Relaxed structures from a DFT study of an N vacancy near the interface of Si4O5N2 on Si(001)

They can include metastable forms and reference structures, such as a clean host or a free molecule. Learned potentials proposed many of the starting structures, and made any amorphous part.

A periodic cell (H6N21O54Si154, charge -1), relaxed in r2SCAN:
235
Lattice="11.5491 0 0 0 11.5491 0 -0.5436 -0.5228 28.8671" pbc="T T T"
O 10.93 7.29 0.133
O 0.428 11.35 0.323
Si 2.647 3.655 0.382
O 3.345 11.335 0.377
Si 9.244 3.808 0.514
Si 10.337 11.427 0.53
O 5.18 5.994 0.621
Si 4.619 7.517 0.674
Si 4.982 11.255 0.677
Si 4.969 3.214 1.024
Si 9.501 7.445 1.004
Si 2.326 7.587 1.042
Si 1.876 11.413 1.164
Si 9.608 1.795 1.823
O 5.628 8.058 1.836
Si 1.978 5.461 1.962
Si 9.599 9.57 1.974
Si 1.921 1.965 2.115
Si 5.511 5.192 2.06
Si 5.587 1.412 2.224
Si 9.452 5.48 2.181
Si 5.582 9.644 2.303
Si 1.861 9.443 2.377
Si 7.671 1.683 3.307
Si -0.032 5.5 3.337
Si 11.458 1.849 3.361
Si 7.464 5.577 3.391
Si 7.666 9.63 3.406
Si 3.722 5.558 3.54
Si 11.39 9.435 3.52
Si 3.71 1.699 3.61
Si 3.727 9.549 3.746
Si 7.553 3.635 4.735
Si 7.557 7.575 4.697
Si 11.434 3.68 4.824
Si 11.42 7.442 4.764
Si 11.411 11.444 4.763
Si 7.647 11.451 4.848
Si 3.747 3.656 4.911
Si 3.745 7.504 4.891
Si 3.672 11.438 5.049
Si 9.475 3.685 6.148
Si 9.473 7.499 6.114
Si 1.788 3.667 6.224
Si 5.69 3.656 6.211
Si 1.77 7.512 6.181
Si 5.696 7.541 6.183
Si 5.694 11.413 6.216
Si 9.542 11.415 6.202
Si 1.7 11.414 6.251
Si 5.685 5.611 7.549
Si 9.462 5.609 7.534
Si 9.5 9.446 7.503
Si 1.735 9.454 7.531
Si 5.658 9.468 7.547
Si 1.756 1.767 7.604
Si 5.665 1.753 7.59
Si 9.499 1.778 7.562
Si 1.779 5.608 7.573
Si 3.711 1.742 8.913
Si 7.576 1.747 8.936
Si -0.16 5.618 8.925
Si 3.731 5.621 8.912
Si 7.571 5.617 8.943
Si -0.155 9.467 8.911
Si 3.68 9.479 8.861
Si 7.582 9.472 8.899
Si -0.149 1.768 8.957
Si -0.148 -0.172 10.311
Si 3.683 -0.181 10.274
Si 7.558 -0.174 10.311
Si -0.149 3.683 10.294
Si 3.709 3.665 10.256
Si 7.549 3.669 10.271
Si -0.147 7.572 10.278
Si 3.685 7.585 10.252
Si 7.559 7.57 10.276
Si 5.59 -0.17 11.65
Si 1.794 3.65 11.634
Si 9.46 3.635 11.616
Si 5.621 3.675 11.624
Si 9.485 7.599 11.631
Si 5.607 7.652 11.606
Si 1.787 -0.178 11.684
Si 9.481 -0.162 11.683
Si 1.771 7.551 11.658
Si 9.495 5.605 12.841
Si 5.552 5.686 12.844
Si 5.577 1.748 13.011
Si 1.769 5.578 12.963
Si 1.76 1.749 13.06
Si 9.457 1.754 13.057
Si 1.816 9.458 13.081
Si 5.63 9.52 13.106
Si 9.464 9.491 13.078
Si 7.529 5.767 14.04
Si -0.203 5.433 14.251
Si 3.705 5.665 14.306
Si -0.174 1.707 14.445
Si 7.488 1.717 14.381
Si 3.686 1.809 14.436
Si -0.141 9.42 14.406
Si 3.724 9.461 14.524
Si 7.565 9.627 14.515
Si 7.327 3.851 15.284
Si -0.126 7.36 15.53
Si 7.529 7.548 15.581
Si -0.187 -0.234 15.821
Si 3.736 -0.1 15.821
Si -0.264 3.611 15.843
Si 3.613 3.803 15.751
Si 3.731 7.472 15.862
Si 7.616 -0.013 16.069
Si 9.058 3.854 16.752
Si 5.623 4.447 16.799
Si 9.479 7.084 16.773
Si 5.771 6.802 16.931
Si 1.684 6.876 16.925
Si 1.746 0.183 17.031
H 1.735 1.682 17.04
Si 1.702 4.369 17.074
Si 5.569 -0.034 17.328
N 9.261 5.429 17.405
Si 9.672 -0.034 17.491
O 8.291 2.763 17.793
O 1.367 7.849 18.22
O 5.341 10.119 18.226
N 5.631 1.352 18.449
O 6.034 3.963 18.351
N 9.744 7.632 18.418
O 6.247 7.003 18.493
O 9.46 10.233 18.466
O 10.22 1.118 18.56
Si 6.888 2.606 18.621
O 1.975 3.715 18.565
Si 9.653 6.003 18.946
Si 1.823 -0.045 19.366
Si 9.362 8.935 19.426
O 11.085 5.431 19.45
N 3.538 -0.095 19.632
O 3.391 8.673 19.58
Si 4.404 9.947 19.568
Si 1.78 8.378 19.684
Si 4.517 1.331 19.816
Si 7.09 7.078 19.878
N 1.021 1.493 19.964
Si 1.896 3.048 20.049
N 7.771 8.673 20.017
N 1.155 9.994 20.038
Si 10.845 1.324 20.066
O 7.388 2.328 20.126
N 8.419 5.921 20.106
N 3.456 2.533 20.597
O 1.308 7.106 20.667
O 7.537 -0.291 20.809
Si 0.386 5.711 20.813
O 10.348 9.024 20.764
O 5.39 9.714 20.826
O 10.588 -0.009 20.936
O 10.129 2.5 20.933
H 6.083 6.858 20.917
O 1.272 4.304 20.977
Si 6.996 9.754 21.079
Si -0.119 10.186 21.185
Si 7.03 1.193 21.252
N 5.349 1.171 21.363
Si 8.936 5.658 21.719
N 10.663 5.915 21.991
H 2.886 0.521 22.104
Si 3.858 1.617 22.105
O 8.573 4.163 22.215
Si 9.225 2.69 22.295
O 7.98 1.653 22.476
O 8.017 6.71 22.54
O 7.298 9.292 22.613
O 0.558 10.339 22.657
Si 7.183 7.841 23.337
O 5.592 7.476 23.381
O 10.128 2.509 23.612
O 3.926 2.05 23.671
H 1.077 4.776 23.697
Si 10.853 6.257 23.672
O 10.692 7.844 24.006
N 0.756 5.577 24.226
Si 0.989 10.887 24.153
O 2.483 -0.054 24.385
H 6.986 4.404 24.371
O 9.564 5.6 24.429
O 3.197 8.141 24.362
O -0.006 0.542 24.539
Si 4.677 7.563 24.718
N 7.785 7.779 24.937
Si 3.547 1.054 24.954
Si 10.49 1.685 24.959
N 0.839 9.498 25.136
N 7.042 4.972 25.205
Si 8.318 6.107 25.338
Si 10.852 8.785 25.329
O 4.875 0.268 25.447
O 4.575 6.094 25.419
O 9.747 9.949 25.463
O 9.211 0.964 25.648
Si 2.156 8.517 25.572
N 5.35 8.676 25.843
Si 1.265 5.574 25.872
O -0.425 2.734 25.992
O 2.421 4.471 26.015
Si 7.031 8.881 26.063
N 7.247 10.613 26.077
O 2.992 1.954 26.169
Si 5.672 5.178 26.225
O 1.751 7.082 26.199
Si 8.881 11.059 26.288
Si 5.879 -0.041 26.706
O 10.843 7.878 26.659
O 2.916 9.367 26.707
N 4.962 3.754 26.874
N 8.839 6.157 26.95
Si 3.208 3.401 26.979
N -0.016 5.221 26.988
Si 4.424 9.113 27.211
O 6.324 1.36 27.385
Si -0.375 3.566 27.385
Si 10.443 6.484 27.401
O 6.28 6.066 27.454
O 7.452 8.407 27.566
N 5.083 10.539 27.917
O 9.237 11.031 27.87
Si 7.62 6.82 27.971
Si 5.845 2.793 28.052
O 9.764 3.485 28.165
O 4.389 7.873 28.23
O 0.701 2.849 28.34
H 1.266 7.271 28.544
O 7.249 3.426 28.621

A periodic cell (H6N21O54Si154, charge +1), relaxed in r2SCAN:
235
Lattice="11.5491 0 0 0 11.5491 0 -0.5436 -0.5228 28.8671" pbc="T T T"
O 10.95 7.261 0.086
O 0.425 11.338 0.303
O 3.334 11.333 0.348
Si 9.432 3.743 0.471
O 5.105 5.997 0.611
Si 4.584 7.537 0.646
Si 10.331 11.385 0.553
Si 4.975 11.249 0.661
Si 2.639 3.63 0.846
Si 5.056 3.284 0.996
Si 9.531 7.428 0.977
Si 2.299 7.606 1.024
Si 1.871 11.349 1.131
Si 9.594 1.758 1.828
O 5.606 8.059 1.801
Si 9.602 9.541 1.979
Si 5.489 5.27 2.083
Si 9.461 5.456 2.131
Si 1.893 5.555 2.084
Si 5.545 1.43 2.191
Si 1.857 1.846 2.205
Si 5.578 9.639 2.296
Si 1.848 9.428 2.402
Si 7.637 1.699 3.295
Si 11.386 1.862 3.415
Si 11.445 5.524 3.413
Si 7.479 5.572 3.37
Si 7.66 9.623 3.397
Si 11.374 9.438 3.538
Si 3.717 1.714 3.642
Si 3.713 5.593 3.588
Si 3.73 9.553 3.748
Si 7.535 3.641 4.735
Si 7.55 7.573 4.691
Si 11.394 7.469 4.812
Si 11.4 11.441 4.787
Si 7.627 11.454 4.831
Si 3.73 3.674 4.937
Si 11.411 3.693 4.872
Si 3.735 7.533 4.93
Si 3.664 11.435 5.061
Si 9.446 7.512 6.139
Si 5.682 3.665 6.223
Si 9.444 3.694 6.172
Si 1.756 7.522 6.21
Si 5.698 7.543 6.195
Si 5.691 11.419 6.222
Si 9.515 11.431 6.203
Si 1.774 3.675 6.253
Si 1.693 11.422 6.265
Si 1.725 9.465 7.55
Si 9.478 9.464 7.513
Si 1.748 1.77 7.621
Si 5.657 1.758 7.597
Si 9.481 1.784 7.576
Si 1.77 5.618 7.597
Si 5.677 5.617 7.564
Si 9.446 5.619 7.552
Si 5.654 9.475 7.555
Si 3.706 1.747 8.922
Si 7.563 1.752 8.949
Si 3.724 5.627 8.928
Si 11.376 5.625 8.94
Si 3.675 9.485 8.87
Si 7.569 9.486 8.915
Si 11.378 9.478 8.919
Si -0.162 1.774 8.966
Si 7.559 5.624 8.96
Si -0.159 -0.164 10.32
Si 3.678 -0.176 10.281
Si 7.547 -0.164 10.326
Si -0.158 3.688 10.303
Si 3.704 3.669 10.265
Si 7.541 3.674 10.282
Si -0.157 7.581 10.286
Si 3.679 7.594 10.263
Si 7.551 7.581 10.288
Si 9.452 3.639 11.624
Si 1.787 3.653 11.64
Si 5.615 3.679 11.632
Si 9.478 7.607 11.641
Si 5.6 7.66 11.616
Si 1.781 -0.172 11.689
Si 5.581 -0.164 11.66
Si 9.473 -0.155 11.692
Si 1.764 7.56 11.665
Si 9.488 5.61 12.845
Si 5.546 5.69 12.846
Si 5.572 1.752 13.017
Si 1.765 5.583 12.964
Si 1.757 1.753 13.065
Si 9.452 1.76 13.065
Si 1.81 9.468 13.089
Si 5.625 9.527 13.115
Si 9.459 9.498 13.087
Si 7.521 5.77 14.042
Si -0.207 5.439 14.249
Si 3.702 5.665 14.307
Si -0.176 1.711 14.448
Si 7.484 1.719 14.385
Si 3.685 1.812 14.441
Si -0.146 9.432 14.416
Si 3.72 9.466 14.529
Si 7.562 9.634 14.521
Si 7.32 3.852 15.284
Si -0.129 7.365 15.526
Si 7.519 7.552 15.579
Si -0.186 -0.221 15.834
Si 3.744 -0.096 15.826
Si -0.262 3.617 15.838
Si 3.616 3.806 15.756
Si 3.728 7.473 15.857
Si 7.624 -0.007 16.073
Si 9.06 3.853 16.739
Si 5.626 4.446 16.81
Si 9.472 7.085 16.758
Si 5.763 6.803 16.929
Si 1.684 6.875 16.915
Si 1.755 0.198 17.029
H 1.745 1.697 17.037
Si 1.702 4.372 17.069
Si 5.582 -0.033 17.329
N 9.253 5.431 17.387
Si 9.675 -0.016 17.509
O 8.306 2.765 17.79
O 1.374 7.849 18.21
O 5.354 10.123 18.233
O 6.049 3.963 18.361
N 9.731 7.629 18.406
N 5.654 1.355 18.45
O 6.228 7.013 18.493
O 9.459 10.24 18.471
O 10.213 1.128 18.597
Si 6.91 2.608 18.628
O 1.971 3.72 18.563
Si 9.642 6 18.927
Si 1.835 -0.038 19.36
O 11.075 5.422 19.43
Si 9.357 8.932 19.413
N 3.55 -0.088 19.637
O 3.401 8.676 19.583
Si 4.413 9.95 19.57
Si 1.79 8.38 19.669
Si 4.536 1.336 19.802
Si 7.079 7.078 19.868
N 1.031 1.494 19.977
Si 1.899 3.052 20.042
N 7.771 8.669 20.02
N 1.162 9.995 20.018
Si 10.857 1.322 20.095
O 7.423 2.325 20.133
N 8.403 5.908 20.09
N 3.468 2.543 20.587
O 1.304 7.109 20.655
O 10.351 9.007 20.746
O 7.554 -0.292 20.834
Si 0.384 5.714 20.78
O 5.396 9.723 20.837
H 6.088 6.858 20.922
O 10.598 -0.019 20.952
O 10.176 2.484 21.018
O 1.274 4.314 20.975
Si 7.002 9.755 21.079
Si -0.118 10.166 21.15
Si 7.056 1.199 21.262
N 5.369 1.189 21.361
Si 8.927 5.635 21.689
N 10.649 5.917 21.958
H 2.896 0.532 22.095
Si 3.871 1.626 22.073
O 8.589 4.154 22.244
Si 9.249 2.686 22.356
O 8.002 1.646 22.505
O 8.023 6.674 22.553
O 7.308 9.279 22.617
O 0.561 10.285 22.631
Si 7.198 7.825 23.318
O 5.604 7.456 23.376
H 1.187 4.995 23.562
Si 10.819 6.304 23.615
O 3.934 2.031 23.665
O 10.118 2.552 23.727
O 10.624 7.89 23.936
Si 0.986 10.847 24.1
N 0.758 5.686 24.165
O 2.494 -0.121 24.34
H 6.897 4.451 24.338
O 3.208 8.167 24.34
O 9.593 5.606 24.447
O 0.014 0.521 24.492
Si 4.684 7.588 24.695
Si 3.567 0.969 24.872
N 7.788 7.751 24.935
Si 10.564 1.667 25.003
N 0.829 9.479 25.116
N 7.008 4.944 25.215
Si 8.312 6.078 25.323
Si 10.837 8.775 25.282
O 4.882 0.219 25.418
O 4.555 6.125 25.427
O 9.755 9.947 25.49
Si 2.171 8.546 25.55
O 9.303 0.978 25.758
O 2.426 4.491 25.846
Si 1.287 5.653 25.778
N 5.364 8.686 25.83
Si 7.05 8.868 26.049
O 2.977 1.877 26.107
O -0.187 2.608 26.083
N 7.269 10.608 26.078
Si 5.637 5.206 26.223
O 1.824 7.103 26.214
Si 8.902 11.055 26.32
O 10.845 7.804 26.57
Si 5.886 -0.065 26.681
Si 3.159 3.358 26.693
O 2.928 9.415 26.675
N 4.86 3.764 26.885
N 0.058 5.225 26.933
N 8.835 6.076 26.947
Si 4.427 9.123 27.187
O 6.283 1.37 27.325
Si -0.035 3.578 27.358
Si 10.443 6.445 27.357
O 6.272 6.008 27.493
O 7.458 8.363 27.547
N 5.091 10.539 27.91
O 9.205 10.99 27.91
Si 5.936 2.81 28.011
O 1.666 3.228 27.96
Si 7.628 6.783 27.967
O 4.359 7.872 28.194
O 7.47 3.339 28.434
O 10.333 3.303 28.439
H 1.218 7.273 28.535

A periodic cell (H6N21O54Si154, charge +3), relaxed in r2SCAN:
235
Lattice="11.5491 0 0 0 11.5491 0 -0.5436 -0.5228 28.8671" pbc="T T T"
O 10.942 7.259 0.136
O 0.398 11.352 0.344
O 3.304 11.332 0.366
Si 9.309 3.77 0.524
O 5.105 5.982 0.578
Si 4.569 7.515 0.642
Si 10.303 11.408 0.55
Si 4.948 11.238 0.655
Si 4.869 3.271 0.886
Si 2.391 3.586 0.854
Si 9.508 7.427 0.994
Si 2.277 7.582 1.031
Si 1.847 11.348 1.156
O 5.58 8.041 1.808
Si 9.547 1.767 1.856
Si 5.425 5.209 2.037
Si 9.564 9.549 1.988
Si 5.49 1.465 2.141
Si 1.832 5.547 2.119
Si 9.396 5.471 2.183
Si 1.817 1.816 2.301
Si 5.542 9.621 2.3
Si 1.821 9.405 2.408
Si 7.576 1.704 3.285
Si 11.392 5.528 3.439
Si 7.398 5.56 3.376
Si 7.62 9.621 3.404
Si 11.332 1.84 3.454
Si 11.341 9.44 3.539
Si 3.674 5.574 3.576
Si 3.706 1.694 3.66
Si 3.696 9.538 3.756
Si 7.498 3.637 4.744
Si 7.5 7.566 4.696
Si 11.356 7.472 4.829
Si 11.358 11.423 4.821
Si 7.58 11.457 4.832
Si 3.705 3.666 4.944
Si 11.375 3.689 4.893
Si 3.71 7.509 4.931
Si 3.652 11.415 5.079
Si 9.4 7.514 6.138
Si 5.652 3.66 6.231
Si 9.409 3.69 6.178
Si 1.73 7.52 6.208
Si 5.661 7.543 6.205
Si 5.667 11.408 6.243
Si 9.466 11.426 6.213
Si 1.75 3.67 6.254
Si 1.671 11.418 6.274
Si 9.439 9.457 7.519
Si 1.729 1.768 7.628
Si 5.63 1.757 7.608
Si 9.452 1.782 7.581
Si 1.747 5.613 7.595
Si 5.649 5.613 7.568
Si 9.421 5.618 7.55
Si 1.711 9.457 7.557
Si 5.63 9.466 7.571
Si 3.683 1.744 8.93
Si 3.701 5.628 8.925
Si 11.353 5.627 8.932
Si 3.658 9.485 8.881
Si 7.543 9.482 8.926
Si 11.349 9.479 8.909
Si 7.539 1.75 8.952
Si 11.362 1.77 8.961
Si 7.537 5.626 8.956
Si -0.172 -0.168 10.31
Si 3.663 -0.175 10.289
Si 7.529 -0.164 10.324
Si -0.171 3.69 10.29
Si 3.683 3.673 10.261
Si 7.524 3.678 10.274
Si -0.17 7.579 10.273
Si 3.664 7.587 10.261
Si 7.534 7.573 10.285
Si 9.44 3.639 11.613
Si 1.769 3.658 11.636
Si 5.6 3.682 11.626
Si 9.465 7.61 11.629
Si 5.588 7.66 11.616
Si 1.761 -0.171 11.687
Si 5.571 -0.163 11.664
Si 9.46 -0.156 11.678
Si 1.747 7.567 11.658
Si 9.485 5.612 12.826
Si 5.529 5.689 12.838
Si 1.759 5.592 12.949
Si 5.564 1.762 13.01
Si 9.45 1.757 13.045
Si 1.751 1.755 13.052
Si 1.805 9.467 13.081
Si 5.617 9.526 13.107
Si 9.453 9.499 13.069
Si 7.519 5.775 14.036
Si -0.213 5.444 14.242
Si 3.69 5.674 14.309
Si -0.182 1.712 14.44
Si 7.488 1.721 14.378
Si 3.675 1.815 14.437
Si -0.157 9.434 14.408
Si 3.715 9.469 14.526
Si 7.561 9.634 14.511
Si 7.315 3.856 15.267
Si -0.12 7.369 15.514
Si 7.52 7.556 15.568
Si 3.614 3.808 15.742
Si -0.177 -0.221 15.816
Si 3.741 -0.094 15.817
Si -0.251 3.622 15.816
Si 3.733 7.483 15.857
Si 7.63 -0.008 16.054
Si 9.065 3.858 16.734
Si 5.627 4.453 16.801
Si 9.479 7.083 16.759
Si 5.772 6.811 16.938
Si 1.685 6.889 16.922
Si 1.756 0.194 17.03
H 1.732 1.693 17.021
Si 1.707 4.379 17.068
Si 5.589 -0.032 17.316
N 9.271 5.429 17.383
Si 9.691 -0.015 17.503
O 8.309 2.762 17.76
O 1.373 7.868 18.205
O 5.37 10.123 18.209
O 6.059 3.967 18.34
N 5.663 1.359 18.422
N 9.75 7.631 18.392
O 9.476 10.237 18.449
O 1.981 3.711 18.545
O 6.263 6.997 18.491
O 10.231 1.136 18.569
Si 6.916 2.61 18.609
Si 9.672 6.005 18.93
Si 1.848 -0.04 19.365
O 11.111 5.436 19.419
Si 9.375 8.935 19.404
N 3.567 -0.088 19.613
O 3.42 8.677 19.555
Si 4.432 9.95 19.555
Si 1.81 8.386 19.669
Si 4.551 1.335 19.781
Si 7.11 7.076 19.875
N 1.047 1.494 19.963
Si 1.917 3.049 20.031
N 7.789 8.673 20.002
N 1.185 9.999 20.032
Si 10.87 1.328 20.076
O 7.433 2.334 20.108
N 8.446 5.919 20.098
N 3.488 2.542 20.565
O 1.344 7.108 20.645
O 10.369 9.008 20.732
O 7.573 -0.283 20.795
Si 0.424 5.716 20.775
O 5.416 9.726 20.818
O 10.605 -0.016 20.924
H 6.117 6.852 20.925
O 10.179 2.498 20.973
O 1.306 4.311 20.959
Si 7.024 9.765 21.06
Si 7.075 1.203 21.237
Si -0.11 10.174 21.153
N 5.387 1.183 21.333
Si 8.98 5.652 21.702
Si 3.897 1.625 22.046
N 10.711 5.917 21.967
H 2.911 0.542 22.083
O 8.624 4.171 22.242
Si 9.266 2.691 22.326
O 8.012 1.66 22.476
O 8.084 6.706 22.553
O 7.343 9.304 22.597
O 0.539 10.303 22.644
Si 7.245 7.854 23.308
O 5.651 7.483 23.361
O 3.982 2.011 23.649
H 1.242 4.908 23.62
Si 10.91 6.279 23.631
O 10.151 2.521 23.671
O 10.713 7.859 23.98
Si 0.985 10.847 24.114
N 0.824 5.615 24.212
O 2.515 -0.145 24.31
H 7.055 4.493 24.265
O 3.226 8.133 24.34
O 9.671 5.604 24.447
O 0.054 0.538 24.546
Si 4.715 7.579 24.67
Si 3.612 0.907 24.825
N 7.845 7.79 24.922
Si 10.549 1.675 24.988
N 7.131 5.003 25.136
N 0.86 9.48 25.129
Si 8.408 6.134 25.301
Si 10.875 8.771 25.318
O 4.909 0.178 25.414
O 4.62 6.081 25.361
Si 2.19 8.523 25.549
O 9.784 9.94 25.502
O 9.273 0.963 25.696
N 5.389 8.652 25.833
Si 1.276 5.623 25.854
O 3.061 1.898 26.045
O 2.45 4.476 26.04
Si 7.074 8.868 26.045
O -0.312 2.667 26.07
Si 5.788 5.25 26.135
N 7.281 10.598 26.078
O 1.836 7.083 26.226
Si 3.518 3.383 26.328
Si 8.913 11.055 26.303
O 10.888 7.84 26.638
Si 5.902 -0.098 26.694
N 5.093 3.744 26.704
O 2.951 9.395 26.668
N 8.87 6.129 26.941
N 0.037 5.218 26.983
Si 4.443 9.091 27.184
O 6.288 1.332 27.355
Si -0.211 3.559 27.414
Si 10.469 6.468 27.398
O 6.31 6.029 27.453
O 7.472 8.386 27.554
N 5.087 10.513 27.916
O 9.208 11.03 27.902
Si 5.905 2.774 28
Si 7.655 6.807 27.954
O 1.114 3.028 28.232
O 4.357 7.848 28.196
O 10.019 3.392 28.345
O 7.336 3.362 28.542
H 1.203 7.272 28.544

A periodic cell (H6N21O54Si154, charge +1), relaxed in r2SCAN:
235
Lattice="11.5491 0 0 0 11.5491 0 -0.5436 -0.5228 28.8671" pbc="T T T"
O 10.937 7.263 0.139
O 3.301 11.334 0.342
O 0.397 11.351 0.319
Si 9.309 3.767 0.539
O 5.097 5.986 0.565
Si 4.558 7.517 0.641
Si 10.303 11.403 0.554
Si 4.941 11.238 0.661
Si 4.859 3.269 0.883
Si 2.381 3.588 0.857
Si 9.504 7.431 1.008
Si 2.271 7.584 1.036
Si 1.845 11.35 1.145
Si 9.548 1.762 1.849
O 5.579 8.043 1.794
Si 5.415 5.213 2.03
Si 9.566 9.553 1.984
Si 5.484 1.464 2.137
Si 1.827 5.549 2.116
Si 9.392 5.471 2.183
Si 1.817 1.809 2.289
Si 5.541 9.623 2.294
Si 1.819 9.418 2.399
Si 7.573 1.702 3.281
Si 11.389 5.531 3.443
Si 7.389 5.557 3.373
Si 7.619 9.617 3.399
Si 11.332 1.841 3.451
Si 11.344 9.435 3.539
Si 3.671 5.578 3.575
Si 3.701 1.699 3.66
Si 3.699 9.54 3.75
Si 7.493 3.633 4.74
Si 7.494 7.564 4.691
Si 11.351 7.474 4.826
Si 11.357 11.426 4.808
Si 7.575 11.454 4.824
Si 3.703 3.668 4.939
Si 11.373 3.687 4.887
Si 3.704 7.516 4.925
Si 3.647 11.418 5.069
Si 9.397 7.507 6.14
Si 5.649 3.659 6.232
Si 9.405 3.688 6.178
Si 1.726 7.516 6.208
Si 5.657 7.54 6.204
Si 5.662 11.405 6.238
Si 9.466 11.424 6.205
Si 1.746 3.67 6.254
Si 1.668 11.417 6.266
Si 1.702 9.46 7.549
Si 9.435 9.457 7.515
Si 1.724 1.765 7.623
Si 5.629 1.751 7.604
Si 9.448 1.777 7.579
Si 1.743 5.613 7.597
Si 5.65 5.612 7.569
Si 9.414 5.615 7.555
Si 5.626 9.466 7.569
Si 3.68 1.741 8.927
Si 3.697 5.623 8.93
Si 11.35 5.62 8.938
Si 3.648 9.481 8.876
Si 7.54 9.478 8.927
Si 11.348 9.473 8.911
Si 7.536 1.747 8.956
Si 11.361 1.768 8.964
Si 7.532 5.62 8.966
Si -0.18 -0.171 10.317
Si 3.658 -0.18 10.286
Si 7.525 -0.169 10.331
Si -0.178 3.684 10.301
Si 3.684 3.665 10.267
Si 7.521 3.67 10.286
Si -0.178 7.578 10.281
Si 3.658 7.588 10.265
Si 7.53 7.573 10.295
Si 9.435 3.636 11.625
Si 1.769 3.651 11.639
Si 5.596 3.677 11.635
Si 9.462 7.602 11.64
Si 5.58 7.656 11.619
Si 1.761 -0.177 11.688
Si 5.562 -0.168 11.665
Si 9.455 -0.16 11.692
Si 1.744 7.556 11.663
Si 9.477 5.607 12.846
Si 5.533 5.688 12.849
Si 5.56 1.75 13.019
Si 1.753 5.58 12.963
Si 1.745 1.749 13.062
Si 9.442 1.756 13.063
Si 1.798 9.462 13.086
Si 5.613 9.522 13.117
Si 9.448 9.492 13.084
Si 7.51 5.771 14.042
Si -0.216 5.436 14.248
Si 3.691 5.666 14.309
Si -0.184 1.709 14.444
Si 7.476 1.72 14.383
Si 3.673 1.81 14.44
Si -0.156 9.426 14.411
Si 3.71 9.46 14.53
Si 7.553 9.627 14.519
Si 7.32 3.854 15.283
Si -0.13 7.363 15.524
Si 7.517 7.549 15.585
Si -0.187 -0.227 15.824
Si 3.739 -0.1 15.822
Si -0.264 3.614 15.835
Si 3.61 3.804 15.752
Si 3.727 7.471 15.864
Si 7.625 -0.012 16.063
Si 9.064 3.856 16.737
Si 5.622 4.445 16.804
Si 9.475 7.082 16.759
Si 5.766 6.8 16.94
Si 1.681 6.878 16.919
Si 1.751 0.189 17.026
H 1.737 1.687 17.041
Si 1.699 4.373 17.063
Si 5.587 -0.039 17.313
N 9.265 5.428 17.397
Si 9.68 -0.022 17.495
O 8.309 2.761 17.781
O 1.375 7.852 18.217
O 5.365 10.12 18.224
N 5.662 1.351 18.434
O 6.047 3.961 18.355
N 9.751 7.629 18.404
O 6.248 6.992 18.504
O 9.472 10.24 18.466
O 10.227 1.127 18.574
Si 6.912 2.609 18.612
O 1.974 3.717 18.556
Si 9.672 6.002 18.93
Si 1.842 -0.044 19.356
O 11.106 5.43 19.437
Si 9.373 8.932 19.407
N 3.559 -0.092 19.628
O 3.415 8.675 19.576
Si 4.427 9.948 19.561
Si 1.805 8.38 19.673
Si 4.547 1.33 19.782
Si 7.108 7.072 19.874
N 1.042 1.492 19.97
Si 1.911 3.047 20.031
N 7.786 8.669 20.009
N 1.178 9.994 20.036
Si 10.865 1.324 20.072
O 7.42 2.336 20.119
N 8.447 5.919 20.107
N 3.483 2.538 20.571
O 1.341 7.105 20.662
O 10.361 9.01 20.747
O 7.568 -0.286 20.806
Si 0.424 5.711 20.784
O 5.411 9.724 20.829
O 10.605 -0.013 20.937
H 6.126 6.849 20.936
O 10.172 2.494 20.973
O 1.305 4.306 20.975
Si 7.019 9.761 21.062
Si 7.065 1.201 21.241
Si -0.114 10.173 21.155
N 5.379 1.177 21.343
Si 8.98 5.65 21.705
Si 3.886 1.62 22.047
N 10.71 5.91 21.98
H 2.9 0.539 22.09
O 8.621 4.169 22.249
Si 9.26 2.687 22.323
O 8.004 1.658 22.481
O 8.085 6.699 22.566
O 7.339 9.3 22.602
O 0.538 10.305 22.648
Si 7.243 7.851 23.311
O 5.648 7.477 23.364
H 1.237 4.892 23.632
Si 10.91 6.269 23.641
O 3.97 2.014 23.65
O 10.147 2.515 23.669
O 10.718 7.851 23.988
Si 0.983 10.85 24.118
N 0.824 5.602 24.224
O 2.512 -0.138 24.321
H 7.055 4.495 24.267
O 3.224 8.128 24.339
O 9.669 5.6 24.458
O 0.052 0.54 24.552
Si 4.713 7.576 24.674
Si 3.608 0.919 24.833
N 7.842 7.79 24.924
Si 10.543 1.676 24.99
N 7.128 5.004 25.138
N 0.858 9.481 25.13
Si 8.404 6.135 25.309
Si 10.874 8.771 25.323
O 4.908 0.188 25.414
O 4.618 6.079 25.363
Si 2.189 8.524 25.549
O 9.782 9.94 25.495
O 9.268 0.959 25.694
N 5.385 8.653 25.83
Si 1.276 5.619 25.868
Si 7.069 8.868 26.047
O 3.055 1.902 26.056
O -0.322 2.676 26.066
O 2.453 4.481 26.072
Si 5.785 5.246 26.141
N 7.277 10.598 26.073
O 1.83 7.085 26.223
Si 8.909 11.051 26.306
Si 3.507 3.38 26.394
O 10.885 7.843 26.642
Si 5.899 -0.097 26.698
N 5.096 3.741 26.71
O 2.953 9.401 26.658
N 8.867 6.135 26.945
N 0.031 5.221 26.987
Si 4.441 9.094 27.187
O 6.292 1.333 27.353
Si -0.22 3.559 27.419
O 6.31 6.034 27.449
Si 10.465 6.471 27.407
O 7.468 8.387 27.554
N 5.087 10.513 27.913
O 9.203 11.022 27.898
Si 5.907 2.772 28.014
Si 7.653 6.81 27.966
O 1.107 3.024 28.225
O 4.344 7.842 28.183
O 10.009 3.395 28.34
O 7.337 3.363 28.543
H 1.203 7.264 28.543
